Relaxed structures: Im-3m Ta(100) on Fm-3m BaSe(100)

2 cells of Ta(100) on 1 of BaSe(100), with [011] along [011]; the film is strained by +0.3% and +0.3% in the plane and −0.3% along its normal. The learned potential PET-MAD placed the film on the substrate, for up to three pairs of terminations. DFT then relaxed up to 6 Å on each side of the interface, with the rest of the substrate held and the rest of the film rigid, and the same atoms of each slab alone.

The interface (Ba6Se6Ta14), relaxed in r2SCAN+rVV10:
26
Lattice="4.6734 0 0 0 4.6734 0 0 0 43.2" pbc="T T F"
Se 0.002 0.005 7.293
Ba 2.339 2.341 7.316
Ba 0.003 0.005 10.545
Se 2.338 2.343 10.551
Se 0 0 13.866
Ba 2.337 2.337 13.866
Ba 0 0 17.171
Se 2.337 2.337 17.171
Se 0.004 4.665 20.447
Ba 2.341 2.328 20.476
Ba 0.011 4.654 23.676
Se 2.348 2.316 23.87
Ta 1.375 1.325 26.298
Ta 3.325 3.299 26.297
Ta 3.563 1.103 27.846
Ta 1.139 3.521 27.846
Ta 1.196 1.157 29.504
Ta 3.506 3.467 29.504
Ta 3.519 1.142 31.131
Ta 1.182 3.479 31.131
Ta 1.181 1.141 32.802
Ta 3.517 3.478 32.802
Ta 3.514 1.14 34.465
Ta 1.177 3.477 34.465
Ta 1.175 1.14 35.896
Ta 3.512 3.477 35.896

The strained slab of Im-3m Ta(100) alone (Ta14), relaxed in r2SCAN+rVV10:
14
Lattice="4.6734 0 0 0 4.6734 0 0 0 23.04" pbc="T T F"
Ta 1.188 1.132 6.776
Ta 3.525 3.469 6.776
Ta 3.526 1.133 8.206
Ta 1.19 3.469 8.206
Ta 1.191 1.133 9.839
Ta 3.528 3.47 9.839
Ta 3.529 1.133 11.516
Ta 1.192 3.47 11.516
Ta 1.191 1.132 13.187
Ta 3.527 3.469 13.187
Ta 3.523 1.131 14.85
Ta 1.187 3.467 14.85
Ta 1.185 1.131 16.281
Ta 3.522 3.467 16.281
